Relaxed surfaces of Zr2Ni7 (C2/m)

Miller indices refer to the conventional cell with roughly a = 4.7 Å, b = 8.1 Å, c = 6.3 Å, beta = 105.4°. A slab's termination, or an adsorbate's site, needn't be the most stable one. Unless it was free, the lattice is the bulk crystal's, which may come from another functional.

A (131) slab (70 Ni and 20 Zr atoms), relaxed in r2SCAN:
90
Lattice="8.0773 0 0 2.9194 13.6118 0 0 0 25.3415" pbc="T T F"
Ni 1.941 1.606 7.655
Zr 6.063 0.34 8.451
Ni 3.921 2.234 8.517
Ni 8.041 2.204 8.546
Zr 3.491 7.114 8.467
Ni 9.221 9.021 8.534
Ni 3.553 13.456 8.538
Ni 6.234 13.476 8.519
Ni 8.738 6.641 8.556
Ni 6.193 6.681 8.605
Ni 5.655 9.027 8.56
Ni 10.125 11.451 8.647
Ni 7.319 4.612 8.667
Ni 4.635 4.669 8.652
Ni 4.742 11.415 8.671
Zr 1.909 4.213 8.856
Zr 7.409 11.077 8.902
Ni 3.39 9.56 9.407
Ni 5.971 2.806 9.508
Zr 1.955 1.371 10.348
Zr 7.46 8.185 10.397
Ni 4.622 0.961 10.533
Ni 2.045 7.767 10.512
Ni 4.72 7.777 10.549
Ni 7.304 0.967 10.574
Ni 3.953 3.329 10.576
Ni 7.974 3.34 10.585
Ni 5.357 10.142 10.583
Ni 9.482 10.127 10.572
Ni 3.262 5.694 10.652
Ni 8.673 5.703 10.703
Ni 6.075 12.515 10.701
Ni 8.766 12.505 10.671
Zr 5.933 5.338 10.856
Zr 3.348 12.132 10.861
Ni 1.924 3.871 11.635
Ni 7.42 10.673 11.622
Zr 5.983 2.458 12.42
Zr 3.4 9.261 12.421
Ni 0.573 2.068 12.603
Ni 3.281 2.063 12.584
Ni 6.062 8.875 12.6
Ni 8.792 8.87 12.603
Ni 1.792 -0.001 12.739
Ni 3.934 4.438 12.672
Ni 7.972 4.437 12.673
Ni 4.57 6.809 12.739
Ni 7.3 6.804 12.741
Ni 5.39 11.242 12.669
Ni 9.427 11.241 12.67
Ni 7.162 0.004 12.757
Zr 1.884 6.418 12.921
Zr 7.379 13.221 12.921
Ni 5.942 5.006 13.719
Ni 3.36 11.808 13.707
Zr 1.936 3.547 14.48
Zr 7.429 10.341 14.485
Ni 7.287 3.164 14.64
Ni 4.689 9.976 14.638
Ni 4.595 3.174 14.67
Ni 10.1 9.986 14.69
Ni 3.139 1.1 14.768
Ni 5.82 1.107 14.808
Ni 8.004 5.537 14.758
Ni 3.88 5.552 14.769
Ni 3.239 7.912 14.829
Ni 8.641 7.902 14.792
Ni 5.388 12.339 14.756
Ni 9.409 12.35 14.765
Zr 5.902 7.494 14.945
Zr 0.411 0.696 14.994
Ni 7.391 12.873 15.834
Ni 1.894 6.119 15.935
Zr 5.952 4.602 16.439
Zr 3.376 11.466 16.486
Ni 3.237 4.228 16.694
Ni 8.619 4.264 16.67
Ni 7.169 8.998 16.737
Ni 8.727 11.01 16.69
Ni 6.043 11.067 16.674
Ni 1.732 2.223 16.803
Ni 7.128 2.203 16.823
Ni 4.141 6.658 16.807
Ni 7.707 6.652 16.782
Ni 4.624 9.038 16.785
Ni 9.441 13.445 16.825
Ni 5.321 13.475 16.795
Zr 4.38 1.727 16.891
Zr 9.871 8.565 16.875
Ni 0.425 0.461 17.687

A (13-2) slab (84 Ni and 24 Zr atoms), relaxed in r2SCAN:
108
Lattice="8.0773 0 0 3.0796 14.2268 0 0 0 26.8733" pbc="T T F"
Ni 5.034 12.374 7.649
Ni 6.249 2.116 8.514
Ni 0.769 2.208 8.5
Ni 5.256 4.535 8.483
Ni 1.692 4.574 8.489
Zr 7.498 6.543 8.488
Ni 7.792 9.211 8.529
Ni 2.334 9.29 8.518
Ni 3.059 11.705 8.492
Ni 6.994 11.653 8.485
Zr 9.045 13.619 8.482
Zr 3.49 2.446 8.703
Ni 2.157 6.937 8.743
Ni 4.847 6.885 8.747
Zr 5.038 9.621 8.673
Ni 6.397 14.001 8.7
Ni 3.682 14.072 8.675
Ni 7.519 4.025 9.284
Ni 9.069 11.06 9.389
Ni 4.812 0.949 10.318
Ni 6.336 8.075 10.317
Zr 4.983 12.427 10.329
Ni 2.11 0.969 10.383
Ni 5.542 3.33 10.444
Zr 3.443 5.312 10.36
Ni 3.661 8.098 10.389
Ni 1.396 3.357 10.452
Ni 7.059 10.436 10.458
Ni 2.973 10.463 10.469
Zr 7.528 1.301 10.634
Ni 6.185 5.677 10.568
Ni 8.834 5.709 10.555
Zr 9.074 8.404 10.646
Ni 7.745 12.783 10.592
Ni 10.377 12.825 10.572
Ni 3.46 2.722 11.418
Ni 5.005 9.833 11.439
Zr 7.469 4.088 12.318
Ni 2.306 6.811 12.342
Ni 7.661 6.796 12.338
Zr 9.013 11.194 12.325
Ni 3.84 13.928 12.332
Ni 9.201 13.919 12.337
Ni 1.44 2.079 12.449
Ni 5.452 2.068 12.44
Ni 2.987 9.19 12.464
Ni 6.998 9.176 12.452
Zr 3.47 0.042 12.562
Ni 2.109 4.433 12.565
Ni 4.816 4.436 12.555
Zr 5.015 7.154 12.57
Ni 3.662 11.551 12.569
Ni 6.353 11.55 12.556
Ni 7.475 1.439 13.433
Ni 9.02 8.545 13.44
Zr 3.403 2.83 14.303
Ni 3.602 5.548 14.318
Ni 6.309 5.551 14.308
Zr 4.948 9.942 14.311
Ni 5.144 12.661 14.318
Ni 7.835 12.66 14.305
Ni 1.42 0.809 14.421
Ni 5.43 0.794 14.409
Ni 2.966 7.916 14.433
Ni 6.977 7.906 14.425
Ni 0.756 3.188 14.535
Ni 6.112 3.174 14.531
Ni 2.297 10.292 14.536
Ni 7.657 10.283 14.542
Zr 10.562 13.017 14.548
Zr 9.026 5.897 14.555
Ni 3.413 0.151 15.435
Ni 4.958 7.263 15.455
Zr 7.42 1.581 16.228
Zr 8.967 8.684 16.239
Ni 2.232 4.307 16.305
Ni 7.661 4.276 16.318
Ni 3.753 11.428 16.282
Ni 9.198 11.386 16.301
Ni 7.022 6.627 16.422
Ni 2.875 6.655 16.429
Ni 8.525 13.748 16.405
Ni 4.438 13.775 16.415
Ni 4.756 1.886 16.485
Zr 4.975 4.673 16.513
Ni 6.308 9.016 16.49
Zr 6.514 11.784 16.545
Ni 2.082 1.909 16.556
Ni 3.605 9.036 16.555
Ni 10.505 13.151 17.484
Ni 8.976 5.959 17.589
Ni 6.261 3.047 18.13
Ni 3.57 3.099 18.126
Zr 3.38 0.363 18.201
Zr 4.928 7.538 18.17
Ni 7.816 10.14 18.198
Ni 5.101 10.21 18.173
Ni 0.626 0.773 18.345
Ni 6.084 0.695 18.356
Zr 0.92 3.441 18.386
Ni 3.161 5.45 18.39
Ni 6.726 5.41 18.385
Ni 7.649 7.776 18.374
Ni 2.169 7.869 18.359
Zr 2.453 10.592 18.392
Ni 8.438 12.506 18.381
Ni 4.503 12.558 18.388
Ni 6.463 11.837 19.225

A (001) slab (21 Ni and 6 Zr atoms), relaxed in r2SCAN:
27
Lattice="4.648 0 0 2.324 4.0785 0 0 0 31.1148" pbc="T T F"
Ni 2.915 1.362 7.561
Ni 5.239 2.716 7.561
Zr 0.599 0 7.901
Ni 2.896 0 9.555
Ni 4.1 2.012 9.559
Ni 1.776 2.067 9.559
Zr 0.638 0 11.198
Ni 2.921 1.353 11.62
Ni 5.245 2.725 11.62
Ni 1.207 1.359 13.499
Ni 3.531 2.719 13.499
Zr 3.496 0 13.926
Ni 1.204 0 15.557
Ni 2.366 2.039 15.557
Ni 4.69 2.039 15.557
Zr 3.56 0 17.188
Ni 1.201 1.359 17.616
Ni 3.525 2.719 17.616
Ni 4.134 1.353 19.495
Ni 1.81 2.725 19.495
Zr 1.77 0 19.917
Ni 4.16 0 21.56
Ni 2.956 2.012 21.556
Ni 5.28 2.067 21.556
Zr 1.808 0 23.214
Ni 4.141 1.362 23.553
Ni 1.817 2.716 23.553

A (130) slab (70 Ni and 20 Zr atoms), relaxed in r2SCAN:
90
Lattice="8.0773 0 0 2.9728 12.1212 0 0 0 26.6132" pbc="T T F"
Ni 0.277 0.033 7.618
Ni 3.714 0.122 7.618
Ni 7.376 2.214 8.49
Ni 4.707 2.263 8.465
Ni 6.236 8.369 8.519
Ni 6.033 0.194 8.568
Zr 1.957 1.8 8.594
Zr 3.415 7.941 8.622
Ni 8.779 8.337 8.565
Ni 7.515 6.267 8.719
Ni 7.673 10.341 8.929
Ni 10.314 10.282 8.929
Ni 6.232 4.202 9.004
Ni 8.801 4.202 8.982
Zr 5.007 10.729 9.033
Zr 3.552 4.587 9.093
Ni 5.419 6.404 9.64
Ni 9.61 6.38 9.619
Ni 7.995 0.347 9.847
Ni 4.053 0.368 9.854
Ni 2.123 8.623 10.706
Ni 4.795 8.607 10.704
Zr 5.989 2.133 10.76
Ni 3.328 2.549 10.761
Ni 0.635 2.56 10.752
Zr 7.465 8.188 10.756
Ni 1.974 0.509 11.001
Ni 3.459 6.567 10.965
Zr 7.52 4.975 11.219
Zr 9.01 11.034 11.237
Ni 2.088 4.542 11.259
Ni 4.818 4.536 11.299
Ni 3.579 10.595 11.297
Ni 6.306 10.607 11.313
Ni 5.482 6.73 12.09
Ni 9.487 6.735 12.069
Ni 3.976 0.677 12.196
Ni 8.028 0.681 12.178
Ni 7.339 2.879 13.031
Ni 6.132 8.943 13.016
Ni 8.828 8.948 12.99
Zr 1.928 2.458 13.084
Ni 4.648 2.882 13.054
Zr 3.414 8.509 13.06
Ni 5.992 0.84 13.333
Ni 7.477 6.905 13.28
Zr 3.464 5.286 13.529
Ni 6.13 4.865 13.582
Ni 8.82 4.863 13.559
Ni 7.614 10.918 13.623
Ni 10.31 10.923 13.597
Zr 4.95 11.356 13.553
Ni 5.441 7.063 14.435
Ni 9.493 7.067 14.417
Ni 3.982 1.01 14.545
Ni 7.986 1.014 14.523
Ni 8.65 3.208 15.314
Ni 4.785 9.271 15.316
Ni 10.135 9.258 15.3
Zr 5.949 2.77 15.394
Ni 3.303 3.202 15.354
Zr 7.432 8.831 15.376
Ni 1.932 1.177 15.648
Ni 3.417 7.235 15.612
Ni 2.063 5.195 15.852
Ni 4.757 5.184 15.861
Zr 7.48 5.611 15.853
Ni 6.242 11.242 15.907
Ni 3.569 11.258 15.909
Zr 8.976 11.677 15.858
Ni 5.474 7.397 16.766
Ni 9.416 7.376 16.759
Ni 8.05 1.34 16.974
Ni 3.859 1.365 16.995
Zr 1.839 3.157 17.521
Ni 4.668 3.542 17.631
Ni 7.237 3.542 17.609
Zr 3.358 9.137 17.58
Ni 8.768 9.524 17.685
Ni 6.128 9.583 17.685
Ni 5.953 1.478 17.894
Zr 3.434 5.944 18.019
Ni 7.435 7.55 18.045
Ni 7.663 11.528 18.048
Zr 4.95 11.924 17.991
Ni 6.093 5.53 18.124
Ni 8.761 5.482 18.148
Ni 10.206 11.497 18.095
Ni 9.754 7.622 18.996
Ni 5.115 7.711 18.995

A (131) slab (35 Ni and 10 Zr atoms), relaxed in r2SCAN with the first 17 atoms held:
45
Lattice="7.2781 0 0 2.8621 7.5532 0 0 0 24.5544" pbc="T T F"
Ni 8.026 4.68 10.543
Ni 8.984 7.2 10.538
Ni 4.138 1.104 10.602
Ni 5.569 4.881 10.602
Ni 2.155 2.561 10.666
Ni 3.112 5.081 10.662
Zr 4.413 7.432 10.85
Ni 4.33 3.176 11.637
Zr 7.11 6.474 12.424
Ni 5.549 1.272 12.611
Ni 6.506 3.791 12.607
Ni 3.092 1.472 12.671
Ni 0.634 1.673 12.73
Ni 4.523 5.249 12.671
Ni 9.817 6.706 12.735
Zr 1.935 4.024 12.918
Ni 4.715 7.321 13.705
Ni 6.471 2.4 7.65
Zr 9.122 5.789 8.446
Ni 0.366 0.552 8.532
Ni 5.195 0.772 8.545
Ni 1.317 3.068 8.508
Ni 6.576 4.465 8.535
Ni 2.695 0.938 8.688
Ni 4.571 5.993 8.658
Zr 4.017 3.293 8.855
Ni 6.78 6.589 9.516
Zr 6.701 2.331 10.348
Zr 4.644 3.063 14.498
Ni 4.039 0.379 14.631
Ni 5.945 5.418 14.67
Ni 2.071 1.884 14.762
Ni 7.366 3.317 14.79
Ni 3.461 5.599 14.767
Ni 8.309 5.833 14.831
Zr 6.781 0.626 14.945
Ni 2.231 3.937 15.93
Zr 5.083 7.197 16.433
Ni 3.465 2.015 16.693
Ni 5.802 2.351 16.74
Ni 4.475 4.533 16.701
Ni 0.913 2.013 16.784
Ni 2.519 6.229 16.809
Ni 7.762 7.536 16.787
Zr 7.19 4.699 16.872

A (112) slab (70 Ni and 20 Zr atoms), relaxed in r2SCAN:
90
Lattice="9.3883 0 0 0.7606 11.2967 0 0 0 25.7207" pbc="T T F"
Ni 1.996 9.797 7.639
Ni 3.558 1.539 8.114
Ni 8.269 1.517 8.125
Zr 2.001 5.243 8.408
Zr 6.709 5.223 8.401
Ni 1.248 0.698 8.52
Ni 5.925 0.681 8.601
Ni 0.866 7.92 8.593
Ni 3.163 7.936 8.575
Ni 5.577 7.88 8.639
Ni 7.838 7.88 8.639
Ni 4.369 3.808 8.67
Ni 9.073 3.813 8.672
Zr 4.328 10.4 8.929
Zr 9.032 10.382 8.936
Ni 2.009 2.843 9.299
Ni 6.714 2.849 9.277
Ni 9.073 6.146 9.499
Ni 4.331 6.15 9.489
Ni 6.702 9.625 9.853
Ni 2.011 9.545 9.994
Zr 4.42 1.872 10.452
Zr 9.111 1.871 10.456
Ni 0.858 4.488 10.713
Ni 3.208 4.472 10.698
Ni 5.551 4.502 10.694
Ni 7.901 4.479 10.691
Ni 4.344 8.38 10.665
Ni 9.044 8.384 10.678
Ni 2.085 0.477 10.772
Ni 6.783 0.457 10.789
Zr 2.004 7.013 11.044
Zr 6.696 7.029 11.018
Ni 5.197 10.638 11.481
Ni 9.878 10.641 11.494
Ni 2.048 2.745 11.778
Ni 6.745 2.745 11.765
Ni 9.061 6.148 12.069
Ni 4.374 6.153 12.068
Zr 2.875 9.744 12.541
Zr 7.571 9.742 12.533
Ni 2.039 4.983 12.813
Ni 6.735 4.996 12.794
Ni 0.9 1.028 12.859
Ni 3.246 1.03 12.86
Ni 5.591 1.033 12.862
Ni 7.94 1.03 12.86
Ni 5.213 8.374 12.907
Ni 9.905 8.361 12.927
Zr 4.376 3.613 13.179
Zr 9.07 3.615 13.188
Ni 2.878 7.204 13.653
Ni 7.579 7.209 13.652
Ni 5.203 10.613 13.942
Ni 9.895 10.612 13.956
Ni 2.055 2.719 14.239
Ni 6.762 2.717 14.227
Zr 0.556 6.328 14.703
Zr 5.248 6.344 14.677
Ni 4.406 1.584 14.949
Ni 9.097 1.603 14.931
Ni 7.596 4.973 15.043
Ni 1.701 8.855 15.027
Ni 4.044 8.886 15.023
Ni 6.393 8.869 15.008
Ni 8.739 8.879 15.03
Ni 2.908 4.977 15.056
Zr 2.071 0.189 15.269
Zr 6.769 0.19 15.265
Ni 5.241 3.812 15.726
Ni 0.55 3.732 15.868
Ni 2.921 7.207 16.232
Ni 7.567 7.211 16.222
Ni 5.243 10.514 16.421
Ni 9.926 10.508 16.444
Zr 2.924 2.957 16.792
Zr 7.608 2.975 16.785
Ni 7.568 9.544 17.049
Ni 0.566 1.379 17.12
Ni 4.088 5.421 17.146
Ni 6.386 5.437 17.128
Ni 1.675 5.477 17.082
Ni 8.802 5.477 17.081
Ni 2.883 9.55 17.051
Ni 5.243 1.363 17.201
Zr 5.25 8.114 17.313
Zr 9.931 8.135 17.32
Ni 2.933 0.522 17.607
Ni 7.61 0.544 17.596
Ni 5.256 3.561 18.082

A (22-1) slab (42 Ni and 12 Zr atoms), relaxed in r2SCAN:
54
Lattice="4.6941 0 0 -0.596 12.0413 0 0 0 26.7571" pbc="T T F"
Ni 0.973 2.623 8.04
Ni 0.509 10.378 8.123
Ni -0.157 6.468 8.215
Ni 4.615 0.45 8.348
Zr 2.116 8.222 8.35
Ni 2.214 0.469 8.43
Zr 2.219 4.83 8.529
Ni 3.377 2.497 8.912
Ni 2.911 10.489 9.134
Ni -0.236 8.564 9.497
Ni -0.131 4.468 9.685
Ni 3.34 6.563 10.242
Ni 0.989 6.592 10.263
Ni 3.537 0.561 10.387
Zr 1.149 2.195 10.406
Zr 0.611 10.997 10.515
Ni 2.148 8.694 10.824
Ni 2.152 4.59 11.126
Ni 3.56 2.738 11.613
Ni 2.978 10.656 11.906
Ni 2.192 6.739 12.299
Zr -0.197 8.366 12.254
Ni 0.033 0.712 12.439
Ni 2.395 0.721 12.432
Zr -0.146 5.095 12.404
Ni 1.199 2.824 12.969
Ni 0.657 10.752 13.246
Ni 2.177 8.889 13.511
Ni 2.23 4.776 13.788
Ni 1.035 6.878 14.325
Ni 3.397 6.887 14.318
Zr 3.576 2.505 14.353
Ni 1.238 0.861 14.458
Zr 3.03 11.274 14.503
Ni -0.144 8.984 14.851
Ni -0.131 4.861 15.145
Ni 1.277 3.009 15.631
Ni 0.686 10.946 15.933
Zr 2.222 8.644 16.242
Zr 2.281 5.404 16.352
Ni -0.107 7.038 16.37
Ni 0.09 1.036 16.515
Ni 2.44 1.007 16.494
Ni 3.56 3.131 17.072
Ni 3.069 11.077 17.26
Ni -0.077 9.151 17.623
Ni 0.052 5.102 17.846
Zr 1.211 2.769 18.228
Ni 1.215 7.13 18.327
Ni 3.509 7.15 18.409
Zr 0.718 11.418 18.407
Ni 3.586 1.131 18.542
Ni 2.324 9.262 18.634
Ni 2.456 4.976 18.717

A (011) slab (70 Ni and 20 Zr atoms), relaxed in r2SCAN:
90
Lattice="9.2959 0 0 1.7221 10.1248 0 0 0 27.0805" pbc="T T F"
Ni 1.744 10.006 7.594
Ni 3.846 6.896 7.813
Ni 8.539 6.894 7.818
Ni 1.662 7.803 8.432
Ni 6.354 7.798 8.472
Ni 1.151 1.618 8.726
Ni 8.16 1.623 8.739
Zr 9.291 4.33 8.736
Zr 4.647 4.38 8.726
Ni 5.778 1.647 8.761
Ni 3.527 1.673 8.781
Zr 4.084 9.239 8.846
Zr 8.712 9.242 8.863
Ni 2.282 5.644 9.101
Ni 6.966 5.636 9.096
Ni 2.298 3.297 9.828
Ni 6.977 3.293 9.824
Ni 4.672 6.738 9.941
Ni 6.364 9.986 9.913
Ni 9.325 6.719 9.951
Ni 1.733 9.992 9.979
Ni 2.314 0.991 10.787
Ni 6.959 0.996 10.789
Zr 2.308 7.556 11.024
Zr 6.954 7.557 11.018
Ni 1.171 4.908 11.142
Ni 3.492 4.911 11.09
Ni 5.82 4.909 11.125
Ni 8.141 4.907 11.108
Zr 4.682 2.335 11.205
Zr 9.327 2.326 11.231
Ni 4.651 8.894 11.475
Ni 9.306 8.891 11.489
Ni 4.647 6.56 12.345
Ni 2.33 9.988 12.287
Ni 6.975 9.988 12.264
Ni 2.334 3.156 12.369
Ni 6.978 3.153 12.369
Ni 9.301 6.558 12.357
Ni 9.284 4.25 13.197
Ni 4.632 4.25 13.182
Zr 2.899 0.707 13.435
Zr 7.545 0.701 13.441
Ni 3.486 8.215 13.54
Ni 5.809 8.219 13.531
Ni 8.134 8.215 13.54
Ni 10.458 8.21 13.55
Zr 2.351 5.598 13.646
Zr 7 5.604 13.64
Ni 0.618 2.054 13.899
Ni 5.262 2.055 13.884
Ni 2.916 3.149 14.711
Ni 7.568 3.152 14.711
Ni 2.324 9.869 14.736
Ni 6.967 9.872 14.723
Ni 4.642 6.441 14.793
Ni 9.293 6.442 14.816
Ni 2.321 7.535 15.606
Ni 6.962 7.538 15.592
Zr 5.219 3.978 15.85
Ni 4.079 1.396 15.939
Zr 9.864 3.969 15.876
Ni 1.758 1.393 15.99
Ni 6.405 1.397 15.972
Ni 8.726 1.395 15.955
Zr 4.664 8.873 16.056
Zr 9.314 8.872 16.063
Ni 2.936 5.313 16.294
Ni 7.587 5.309 16.291
Ni 5.238 6.437 17.101
Ni 2.3 9.691 17.14
Ni 6.943 9.711 17.129
Ni 9.904 6.443 17.168
Ni 2.952 3.008 17.252
Ni 7.568 3.011 17.256
Ni 2.968 0.66 17.98
Ni 7.579 0.668 17.985
Zr 2.888 7.19 18.235
Zr 7.556 7.187 18.218
Zr 5.255 1.974 18.345
Ni 1.723 4.631 18.299
Ni 6.386 4.681 18.342
Ni 8.768 4.657 18.32
Zr 0.603 1.925 18.354
Ni 4.099 4.687 18.355
Ni 5.31 8.626 18.648
Ni 9.914 8.632 18.609
Ni 3.126 9.533 19.268
Ni 7.729 9.535 19.263
Ni 5.228 6.423 19.487

A (112) slab (35 Ni and 10 Zr atoms), relaxed in r2SCAN with the first 18 atoms held:
45
Lattice="4.6941 0 0 0.7606 11.2967 0 0 0 25.405" pbc="T T F"
Ni 0.853 4.452 10.716
Ni 3.2 4.452 10.716
Ni 4.333 8.4 10.673
Ni 2.066 0.504 10.759
Zr 1.986 7.005 11.044
Ni 5.184 10.663 11.473
Ni 2.049 2.741 11.788
Ni 4.369 6.116 12.104
Zr 2.873 9.774 12.533
Ni 2.032 4.978 12.817
Ni 0.899 1.03 12.86
Ni 3.246 1.03 12.86
Ni 5.22 8.379 12.904
Zr 4.379 3.583 13.188
Ni 2.883 7.241 13.617
Ni 5.203 10.616 13.932
Ni 2.068 2.694 14.248
Zr 0.572 6.352 14.677
Ni 1.994 9.773 7.634
Ni 3.574 1.53 8.096
Zr 1.999 5.24 8.423
Ni 1.252 0.688 8.504
Ni 0.861 7.903 8.611
Ni 3.148 7.907 8.597
Ni 4.362 3.815 8.676
Zr 4.328 10.391 8.904
Ni 2.019 2.83 9.288
Ni 4.348 6.147 9.526
Ni 2.008 9.55 9.992
Zr 4.411 1.873 10.44
Ni 4.405 1.594 14.939
Ni 2.932 4.977 15.035
Ni 1.708 8.874 15.003
Ni 4.053 8.892 15.014
Zr 2.08 0.19 15.268
Ni 0.558 3.741 15.853
Ni 2.905 7.223 16.208
Ni 5.255 10.515 16.423
Zr 2.931 2.977 16.768
Ni 2.888 9.55 17.046
Ni 0.587 1.39 17.122
Ni 1.693 5.473 17.063
Ni 4.116 5.476 17.08
Zr 0.558 8.143 17.305
Ni 2.951 0.541 17.586

A (10-1) slab (70 Ni and 20 Zr atoms), relaxed in r2SCAN:
90
Lattice="8.157 0 0 0 13.347 0 0 0 25.4435" pbc="T T F"
Ni 0 0.046 7.661
Zr 4.078 1.367 8.309
Zr 4.078 8.076 8.301
Ni 1.369 1.771 8.534
Ni 6.788 1.771 8.534
Ni 1.8 6.136 8.514
Ni 6.357 6.136 8.514
Ni 1.296 8.464 8.543
Ni 6.861 8.464 8.543
Ni 2.005 12.777 8.515
Ni 6.152 12.777 8.515
Ni 2.808 3.735 8.796
Ni 5.349 3.735 8.796
Ni 2.806 10.369 8.846
Ni 5.351 10.369 8.846
Zr 0 4.065 8.916
Zr 0 10.773 8.892
Ni 4.078 5.69 9.395
Ni 4.078 12.292 9.522
Zr 0 0.405 10.299
Zr 0 7.092 10.321
Ni 2.749 7.533 10.437
Ni 5.408 7.533 10.437
Ni 2.749 0.839 10.477
Ni 5.408 0.839 10.477
Ni 2.07 5.164 10.596
Ni 6.087 5.164 10.596
Ni 2.035 11.828 10.626
Ni 6.122 11.828 10.626
Ni 1.346 2.792 10.779
Ni 6.811 2.792 10.779
Ni 1.336 9.46 10.791
Ni 6.821 9.46 10.791
Zr 4.078 3.149 11.001
Zr 4.078 9.799 11.051
Ni 0 4.645 11.635
Ni 0 11.301 11.677
Zr 4.078 6.13 12.309
Zr 4.078 12.788 12.349
Ni 1.369 6.491 12.568
Ni 6.788 6.491 12.568
Ni 1.357 13.162 12.586
Ni 6.8 13.162 12.586
Ni 2.041 4.13 12.708
Ni 6.116 4.13 12.708
Ni 2.038 10.796 12.735
Ni 6.119 10.796 12.735
Ni 2.722 1.764 12.858
Ni 5.435 1.764 12.858
Ni 2.709 8.435 12.876
Ni 5.447 8.435 12.876
Zr 0 2.138 13.095
Zr 0 8.796 13.135
Ni 4.078 3.625 13.766
Ni 4.078 10.281 13.809
Zr 0 5.127 14.392
Zr 0 11.777 14.442
Ni 2.743 5.466 14.653
Ni 5.414 5.466 14.653
Ni 2.732 12.134 14.664
Ni 5.425 12.134 14.664
Ni 2.043 3.098 14.818
Ni 6.114 3.098 14.818
Ni 2.008 9.762 14.848
Ni 6.149 9.762 14.848
Ni 1.33 0.74 14.967
Ni 6.827 0.74 14.967
Ni 1.329 7.393 15.007
Ni 6.828 7.393 15.007
Zr 4.078 1.174 15.144
Zr 4.078 7.834 15.123
Ni 0 2.634 15.921
Ni 0 9.235 16.049
Zr 4.078 10.861 16.528
Zr 4.078 4.153 16.551
Ni 1.272 4.557 16.597
Ni 6.885 4.557 16.597
Ni 1.271 11.191 16.647
Ni 6.886 11.191 16.647
Ni 2.073 2.149 16.928
Ni 6.084 2.149 16.928
Ni 2.783 6.462 16.9
Ni 5.374 6.462 16.9
Ni 2.279 8.79 16.929
Ni 5.878 8.79 16.929
Ni 2.709 13.155 16.909
Ni 5.448 13.155 16.909
Zr 0 0.212 17.134
Zr 0 6.85 17.143
Ni 4.078 1.533 17.783

A (11-1) slab (21 Ni and 6 Zr atoms), relaxed in r2SCAN with the first 9 atoms held:
27
Lattice="4.6941 0 0 -1.4486 6.5144 0 0 0 25.0922" pbc="T T F"
Zr 1.225 3.879 11.218
Ni 2.122 6.457 11.393
Ni 3.59 2.364 11.828
Ni 3.608 4.785 12.263
Zr 1.259 0.849 12.438
Ni 1.272 5.309 13.5
Ni 0.092 3.152 13.687
Ni 2.439 3.152 13.687
Ni 3.606 0.994 13.874
Zr 3.588 2.439 7.664
Ni -0.218 4.966 7.901
Ni 1.197 0.803 7.999
Ni 1.256 3.222 8.604
Zr 2.14 5.821 8.752
Ni 3.552 3.747 9.804
Ni 0.048 1.562 9.921
Ni 2.403 1.559 9.923
Ni -0.22 5.954 10.165
Zr -1.068 5.439 14.928
Ni 1.279 1.506 15.089
Ni 1.28 3.982 15.527
Ni 1.332 6.407 16.091
Zr 3.644 2.399 16.157
Ni 0.479 0.294 17.052
Ni 2.528 4.688 17.348
Ni 1.293 2.531 17.373
Ni 0.132 4.679 17.383

A (20-1) slab (35 Ni and 10 Zr atoms), relaxed in r2SCAN with the first 18 atoms held:
45
Lattice="7.2781 0 0 2.7072 6.7559 0 0 0 25.6133" pbc="T T F"
Ni 2.842 0.285 10.761
Ni 1.321 2.532 10.761
Zr 6.726 4.551 10.84
Ni 0.384 0.26 10.969
Zr 4.028 2.726 11.097
Ni 5.205 0.235 11.176
Ni 2.155 4.744 11.176
Ni 6.616 2.014 12.125
Ni 4.33 5.392 12.125
Ni 8.026 3.793 13.073
Ni 6.506 6.04 13.073
Zr 1.925 1.303 13.152
Ni 5.569 3.768 13.281
Zr 9.213 6.234 13.41
Ni 4.632 1.496 13.489
Ni 3.112 3.743 13.489
Ni 6.808 2.144 14.437
Ni 4.523 5.522 14.437
Ni 6.408 1.554 7.579
Ni 3.826 5.37 7.579
Ni 5.148 3.483 8.544
Zr 1.613 1.091 8.595
Ni 7.572 3.58 8.572
Ni 6.14 5.697 8.572
Zr 8.854 5.99 8.833
Ni 4.253 1.231 8.899
Ni 2.725 3.49 8.899
Ni 6.395 1.896 9.81
Ni 4.139 5.231 9.81
Ni 3.201 0.549 15.4
Ni 1.7 2.767 15.4
Zr 7.089 4.796 15.415
Ni 0.749 0.506 15.58
Zr 4.417 2.989 15.652
Ni 5.586 0.472 15.767
Ni 2.516 5.01 15.767
Ni 7.037 2.176 16.921
Ni 4.637 5.723 16.921
Zr 2.264 1.532 17.623
Ni 8.333 4.076 17.567
Ni 6.883 6.219 17.567
Ni 5.91 3.998 17.793
Ni 4.871 1.812 17.853
Ni 3.494 3.847 17.853
Zr 9.429 6.38 17.873
